Relaxed structures from a DFT study of an O vacancy near the interface of SiO2 on the polar faces of GaN

They can include metastable forms and reference structures, such as a clean host or a free molecule. Learned potentials proposed many of the starting structures, and made any amorphous part.

A periodic cell (Ga79H6N75O72Si33), relaxed in HSE06:
265
Lattice="11.4786 0 0 -0.4415 11.4701 0 0.483 -0.349 25.1699" pbc="T T T"
N 2.322 8.868 0.444
N 8.476 7.229 0.514
N 4.614 11.133 0.629
N 9.397 4.204 0.709
N 6.265 4.899 0.747
N 3.237 5.75 0.727
N 0.133 6.5 0.73
N 5.429 8.028 0.703
N 1.919 0.492 0.843
N 10.733 9.59 0.831
N 10.332 1.209 0.916
N 7.217 1.943 0.907
N 1.026 3.49 0.857
N 7.742 10.367 0.859
N 4.13 2.739 0.97
Ga 4.09 9.364 1.227
Ga 8.029 5.455 1.266
Ga 1.895 7.083 1.268
Ga 10.273 7.762 1.258
Ga 7.216 8.564 1.335
Ga 1.052 10.118 1.315
Ga 6.783 0.133 1.399
Ga 3.741 0.904 1.369
Ga 8.995 2.454 1.443
Ga 2.78 4.012 1.441
Ga 11.138 4.76 1.37
Ga 5.014 6.218 1.376
Ga 0.583 1.724 1.5
Ga 5.899 3.206 1.526
Ga 9.476 10.91 1.501
N 1.914 7.071 3.249
N 10.266 7.801 3.247
N 4.109 9.338 3.224
N 3.696 0.911 3.341
N 11.161 4.745 3.327
N 8.076 5.518 3.257
N 5.004 6.276 3.315
N 7.207 8.557 3.285
N 1.039 10.096 3.279
N 6.772 0.141 3.355
N 0.6 1.699 3.421
N 8.97 2.459 3.394
N 5.888 3.212 3.439
N 2.783 3.999 3.373
N 9.435 10.869 3.423
Ga 3.232 5.796 3.942
Ga 0.135 6.547 3.9
Ga 8.523 7.282 3.939
Ga 5.431 8.07 3.923
Ga 2.364 8.839 3.927
Ga 10.759 9.565 3.948
Ga 1.927 0.4 3.967
Ga 10.306 1.192 4.028
Ga 7.211 1.922 4.014
Ga 4.104 2.703 3.999
Ga 1.015 3.495 3.998
Ga 9.388 4.261 3.966
Ga 6.334 5.019 3.98
Ga 7.656 10.335 3.977
Ga 4.564 11.098 3.962
N 1.91 0.404 5.92
N 7.198 1.934 5.949
N 4.101 2.715 5.946
N 1.013 3.484 5.931
N 9.383 4.261 5.917
N 6.324 5.024 5.927
N 3.247 5.791 5.886
N 0.141 6.548 5.871
N 8.521 7.296 5.901
N 5.444 8.072 5.893
N 2.367 8.85 5.887
N 10.761 9.58 5.902
N 7.656 10.342 5.931
N 4.566 11.109 5.922
N 10.304 1.183 5.976
Ga 3.673 0.914 6.54
Ga 8.96 2.469 6.549
Ga 2.775 4.02 6.533
Ga 11.159 4.76 6.517
Ga 1.921 7.061 6.495
Ga 10.284 7.813 6.534
Ga 6.776 0.147 6.569
Ga 0.608 1.692 6.568
Ga 5.882 3.236 6.55
Ga 8.072 5.53 6.595
Ga 5.003 6.295 6.563
Ga 7.205 8.567 6.572
Ga 4.13 9.33 6.567
Ga 1.031 10.099 6.565
Ga 9.43 10.842 6.556
N 1.94 7.067 8.423
N 6.784 0.154 8.521
N 3.667 0.923 8.488
N 0.623 1.693 8.538
N 8.946 2.462 8.483
N 5.872 3.245 8.495
N 2.752 4.041 8.468
N 11.147 4.748 8.457
N 5.012 6.296 8.524
N 10.272 7.822 8.486
N 7.213 8.577 8.536
N 4.144 9.333 8.539
N 1.03 10.109 8.537
N 9.446 10.835 8.51
N 8.055 5.527 8.561
Ga 10.283 1.183 9.05
Ga 4.074 2.751 9.039
Ga 0.169 6.55 8.993
Ga 7.181 1.958 9.137
Ga 1.006 3.518 9.122
Ga 9.39 4.233 9.135
Ga 2.351 8.816 9.13
Ga 4.566 11.15 9.113
Ga 1.941 0.404 9.19
Ga 6.282 5.004 9.228
Ga 3.237 5.803 9.157
Ga 8.524 7.308 9.204
Ga 5.478 8.047 9.206
Ga 10.761 9.564 9.207
Ga 7.683 10.356 9.185
N 4.007 2.787 10.919
N 0.228 6.55 10.86
N 10.289 1.192 10.957
N 7.142 1.962 11.084
N 0.942 3.517 11.129
N 9.375 4.207 11.077
N 3.248 5.807 11.077
N 2.383 8.832 11.074
N 7.738 10.386 11.13
N 4.54 11.176 11.08
N 6.231 4.975 11.232
N 8.514 7.301 11.187
N 5.492 8.077 11.225
N 10.802 9.5 11.215
N 1.956 0.433 11.269
Ga 0.539 1.689 11.478
Ga 4.137 9.37 11.467
Ga 11.113 4.88 11.593
Ga 6.799 0.171 11.728
Ga 3.776 1.078 11.721
Ga 8.939 2.415 11.701
Ga 5.739 3.14 11.701
Ga 2.754 4.045 11.748
Ga 10.357 7.626 11.659
Ga 9.53 10.889 11.735
Ga 8.031 5.469 11.753
Ga 1.908 7.033 11.763
Ga 4.933 6.291 11.945
Ga 7.263 8.649 11.925
Ga 1.087 10.052 11.902
O 10.632 6.046 13.059
O 4.86 2.066 13.176
O 10.671 -0.014 13.346
H 2.715 3.94 13.272
H 1.686 6.947 13.274
O 8.844 1.897 13.428
O 6.033 11.23 13.432
O 8.174 5.324 13.538
O 1.476 9.742 13.631
O 7.322 8.969 13.728
O 4.814 6.341 13.769
Si 9.59 5.578 14.233
Si 9.658 0.819 14.314
Si 6.885 10.351 14.476
Si 4.917 2.441 14.781
O 6.056 3.609 14.857
O 10.086 4.227 14.941
O 3.254 8.115 14.85
Si 2.319 9.435 14.951
O 8.201 11.196 14.966
Si 3.93 6.661 15.084
O 2.756 5.521 15.22
O 3.318 10.699 15.153
O 3.476 2.965 15.281
O 9.586 6.816 15.276
O 10.52 1.639 15.421
O 0.931 3.474 15.579
O 5.346 1.214 15.719
O 5.865 10.204 15.749
Si 2.419 4.061 15.836
Si 10.848 3.158 15.881
O 7.353 5.778 16.029
Si 4.574 11.134 16.073
Si 6.77 4.253 16.162
O 1.375 9.252 16.234
Si 8.477 6.899 16.437
O 4.754 6.703 16.523
O 7.887 3.234 16.709
O 8.072 8.454 16.681
O 10.402 9.712 16.901
O 5.613 4.371 17.293
O 10.339 3.296 17.434
O 2.503 4.207 17.411
Si 0.405 9.346 17.493
Si 8.906 9.573 17.524
O 4.112 11.041 17.617
Si 5.263 5.863 17.841
O 7.984 10.887 17.751
O 9.1 6.427 17.851
Si 8.821 3.147 18.039
O 0.479 7.932 18.311
O 0.908 10.544 18.475
O 6.597 6.355 18.68
O 8.574 1.764 18.823
Si 2.782 4.726 18.889
O 4.066 5.721 18.907
Si 7.946 0.292 19.048
O 9.268 9.121 19.041
O 8.378 4.315 19.085
Si 8.14 5.923 19.057
Si 4.767 -0.01 19.177
O 6.353 0.36 19.267
O 1.508 5.61 19.376
Si 1.021 7.138 19.628
O 3.104 3.363 19.673
Si 0.747 11.152 19.971
O 1.872 1.143 20.088
Si 3.375 1.82 20.101
O 3.909 10.118 20.055
O 2.318 7.936 20.18
Si 9.404 10.077 20.347
O 10.655 11.108 20.335
O 8.624 6.591 20.441
O 8.112 11.044 20.381
O 11.267 7.044 20.699
Si 2.809 9.287 20.926
O 1.493 10.22 21.052
Si 9.793 7.333 21.291
O 4.086 2.103 21.54
O 9.553 8.932 21.467
O 5.369 0.008 22.388
O 3.229 8.859 22.442
Si 4.878 1.472 22.782
O 9.654 6.75 22.821
O 5.733 8.963 23.434
O 6.083 2.25 23.542
O 4.93 4.469 23.519
O 9.809 2.245 23.628
O 8.382 4.421 23.647
O 11.077 4.61 23.556
O 2.345 5.07 23.569
O 1.113 7.678 23.56
O 1.135 1.19 23.74
O 6.991 6.572 23.67
O 7.813 -0.238 23.837
O 4.302 6.911 23.822
O 8.332 8.65 23.83
Si 2.31 8.707 23.784
Ga 5.632 10.697 23.824
O 9.932 10.659 23.845
O 3.703 1.119 23.914
Ga 0.779 5.916 23.936
Si 8.542 7.065 23.945
O 1.736 10.232 23.865
Ga 6.621 4.009 23.96
Ga 10.873 0.902 24.111
Si 9.811 3.782 24.055
Si 3.795 5.39 24.102
Si 5.755 7.563 24.106
Si 2.352 0.314 24.252
Si 8.469 10.176 24.262
H 1.518 3.089 25.005
H 11.154 9.36 24.986
H 7.673 1.556 25.053
H 4.674 2.401 25.124

A periodic cell (Ga79H6N75O73Si33), relaxed in r2SCAN:
266
Lattice="11.4786 0 0 -0.4415 11.4701 0 0.483 -0.349 25.1699" pbc="T T T"
N 2.261 8.838 0.438
N 8.423 7.188 0.468
N 4.552 11.103 0.592
N 9.342 4.174 0.694
N 6.207 4.871 0.744
N 3.182 5.723 0.711
N 0.082 6.47 0.709
N 5.367 7.995 0.679
N 1.847 0.453 0.846
N 0.97 3.459 0.845
N 10.668 9.55 0.817
N 7.678 10.333 0.819
N 10.272 1.178 0.9
N 7.155 1.913 0.889
N 4.067 2.713 0.961
Ga 10.21 7.721 1.233
Ga 4.034 9.338 1.208
Ga 3.679 0.872 1.338
Ga 7.974 5.427 1.251
Ga 1.842 7.051 1.261
Ga 7.16 8.527 1.299
Ga 0.986 10.08 1.311
Ga 6.717 0.097 1.365
Ga 8.933 2.422 1.425
Ga 2.723 3.987 1.433
Ga 11.083 4.73 1.355
Ga 4.955 6.19 1.369
Ga 0.522 1.694 1.493
Ga 5.838 3.174 1.519
Ga 9.408 10.875 1.473
N 8.017 5.484 3.248
N 1.858 7.026 3.247
N 10.208 7.758 3.229
N 4.051 9.303 3.215
N 6.709 0.107 3.332
N 3.64 0.879 3.324
N 11.108 4.71 3.315
N 4.941 6.239 3.313
N 7.149 8.518 3.26
N 0.981 10.054 3.278
N 0.543 1.667 3.417
N 8.906 2.428 3.378
N 5.825 3.179 3.433
N 2.728 3.964 3.368
N 9.373 10.829 3.4
Ga 0.078 6.51 3.897
Ga 8.466 7.248 3.926
Ga 5.374 8.032 3.91
Ga 2.308 8.793 3.919
Ga 10.696 9.522 3.928
Ga 7.59 10.298 3.949
Ga 1.876 0.364 3.952
Ga 10.242 1.157 4
Ga 7.146 1.887 3.999
Ga 4.044 2.665 4
Ga 0.963 3.465 3.995
Ga 9.335 4.229 3.952
Ga 6.274 4.983 3.977
Ga 3.174 5.754 3.956
Ga 4.502 11.066 3.952
N 1.864 0.363 5.911
N 10.239 1.148 5.944
N 7.128 1.902 5.938
N 0.969 3.451 5.93
N 9.337 4.232 5.906
N 6.263 4.983 5.929
N 3.187 5.737 5.91
N 0.086 6.506 5.875
N 8.467 7.263 5.896
N 5.386 8.024 5.887
N 2.312 8.79 5.885
N 10.701 9.533 5.887
N 7.587 10.305 5.908
N 4.502 11.071 5.926
N 4.043 2.674 5.955
Ga 0.547 1.655 6.529
Ga 8.895 2.439 6.519
Ga 11.114 4.718 6.532
Ga 1.859 7.005 6.522
Ga 10.233 7.766 6.538
Ga 0.98 10.051 6.529
Ga 9.367 10.805 6.512
Ga 6.717 0.115 6.557
Ga 3.618 0.882 6.563
Ga 5.817 3.2 6.569
Ga 2.725 3.965 6.58
Ga 8.015 5.492 6.58
Ga 4.943 6.25 6.581
Ga 7.144 8.53 6.555
Ga 4.071 9.283 6.555
N 8.876 2.444 8.442
N 6.729 0.126 8.518
N 3.614 0.887 8.539
N 0.553 1.643 8.476
N 5.809 3.216 8.524
N 2.712 3.963 8.534
N 11.122 4.695 8.478
N 8.002 5.494 8.541
N 1.874 6.997 8.465
N 10.227 7.773 8.515
N 7.148 8.542 8.526
N 4.082 9.276 8.53
N 0.985 10.05 8.497
N 9.382 10.8 8.462
N 4.946 6.245 8.55
Ga 10.216 1.165 8.984
Ga 1.832 0.357 9.139
Ga 7.133 1.941 9.147
Ga 4.05 2.712 9.149
Ga 9.346 4.204 9.118
Ga 0.113 6.478 9.065
Ga 2.291 8.758 9.132
Ga 10.711 9.559 9.135
Ga 4.523 11.079 9.091
Ga 0.952 3.417 9.175
Ga 3.178 5.736 9.217
Ga 8.449 7.265 9.176
Ga 5.416 8 9.21
Ga 7.632 10.324 9.155
Ga 6.246 4.974 9.261
N 10.181 1.18 10.857
N 9.34 4.194 11.033
N 0.12 6.488 10.979
N 7.104 1.958 11.088
N 4.032 2.69 11.105
N 3.175 5.715 11.149
N 2.316 8.751 11.073
N 7.695 10.359 11.103
N 4.507 11.084 11.094
N 1.832 0.338 11.167
N 0.909 3.359 11.15
N 6.235 4.98 11.249
N 8.457 7.287 11.184
N 5.442 8.028 11.23
N 10.762 9.543 11.181
Ga 3.612 0.907 11.459
Ga 10.274 7.725 11.45
Ga 4.066 9.281 11.497
Ga 9.486 10.926 11.646
Ga 6.764 0.167 11.685
Ga 0.389 1.544 11.67
Ga 8.899 2.421 11.659
Ga 11.096 4.718 11.671
Ga 8.046 5.441 11.793
Ga 5.786 3.172 11.875
Ga 2.678 3.939 11.862
Ga 1.839 6.962 11.851
Ga 7.205 8.632 11.91
Ga 1.069 10.005 11.905
Ga 4.894 6.233 11.971
O 11.012 0.324 13.121
O 6.646 -0.015 13.443
O 9.098 2.092 13.431
H 2.587 3.86 13.374
O 11.082 5.255 13.389
H 1.656 7.038 13.356
O 8.413 5.265 13.534
O 5.514 2.889 13.634
O 1.596 9.851 13.624
O 7.309 9.031 13.683
O 4.821 6.34 13.786
Si 9.918 0.96 14.225
Si 9.8 5.34 14.348
Si 7.063 10.477 14.396
O 8.541 11.173 14.666
O 3.301 8.165 14.87
Si 2.5 9.577 14.929
O 3.619 10.765 14.945
Si 3.955 6.689 15.111
Si 5.052 2.794 15.161
O 9.843 6.755 15.198
O 3.443 2.985 15.313
O 2.749 5.584 15.264
O 10.734 1.627 15.445
O 9.907 4.151 15.429
O 6.154 10.431 15.741
O 5.45 1.377 15.838
O 0.954 3.609 15.843
Si 2.482 4.133 15.942
O 7.493 6.015 15.929
O 5.686 4.035 16.035
Si 4.766 11.247 16.002
Si 10.925 3.108 16.099
Si 8.727 7.014 16.339
O 1.636 9.61 16.284
O 4.803 6.688 16.517
O 8.467 8.599 16.525
Si 6.95 4.711 16.722
O 10.635 10.042 16.875
O 7.942 3.503 17.099
O 2.831 4.266 17.491
Si 0.608 9.649 17.507
Si 9.154 9.727 17.471
O 4.204 10.892 17.474
O 10.472 3.003 17.665
O 8.203 11.019 17.704
O 9.163 6.453 17.812
Si 5.289 6.807 18.091
O 0.574 8.186 18.239
Si 8.98 3.125 18.299
O 6.71 5.497 18.253
O 6.026 8.042 18.603
O 1.063 10.791 18.582
Si 2.913 4.986 18.912
Si 4.879 -0.191 19.028
O 8.521 1.783 19.032
Si 8.276 5.836 19.011
O 4.193 5.975 18.971
O 9.5 9.21 18.973
Si 8.021 0.245 19.052
O 6.438 0.179 19.168
O 1.57 5.859 19.184
O 4.071 1.2 19.313
O 8.839 4.357 19.356
Si 0.964 7.312 19.557
O 3.056 3.735 19.919
O 3.954 10.06 19.997
Si 1.247 -0.065 20.07
O 1.677 1.494 20.216
Si 3.176 2.165 20.265
O 8.443 6.717 20.343
O 2.116 8.136 20.329
Si 9.508 10.091 20.34
O 8.174 10.986 20.375
O 10.733 11.147 20.443
O 11.129 7.022 20.5
Si 2.822 9.44 20.977
Si 9.702 7.334 21.201
O 1.705 10.605 21.15
O 9.575 8.93 21.448
O 3.921 2.224 21.7
O 5.325 0.04 22.308
O 3.221 8.966 22.494
O 9.561 6.692 22.712
Si 4.793 1.465 22.803
O 5.709 8.944 23.412
O 4.892 4.465 23.497
O 11.015 4.592 23.534
O 1.098 7.62 23.49
O 6.003 2.218 23.596
O 9.745 2.217 23.607
O 8.323 4.399 23.632
O 2.293 5.005 23.558
O 6.925 6.544 23.638
O 1.085 1.179 23.729
O 7.753 -0.265 23.791
O 4.224 6.899 23.792
O 8.315 8.613 23.78
Si 2.251 8.687 23.78
O 9.879 10.64 23.813
Ga 5.563 10.687 23.752
O 3.666 0.985 23.943
Ga 0.737 5.876 23.917
Si 8.488 7.021 23.881
O 1.563 10.169 23.9
Si 9.754 3.756 24.037
Ga 6.566 3.986 23.965
Ga 10.819 0.88 24.091
Si 3.74 5.364 24.081
Si 5.69 7.538 24.075
Si 8.411 10.145 24.213
Si 2.267 0.253 24.25
H 7.604 1.536 25.032
H 1.466 3.055 24.991
H 11.103 9.326 24.97
H 4.638 2.39 25.116
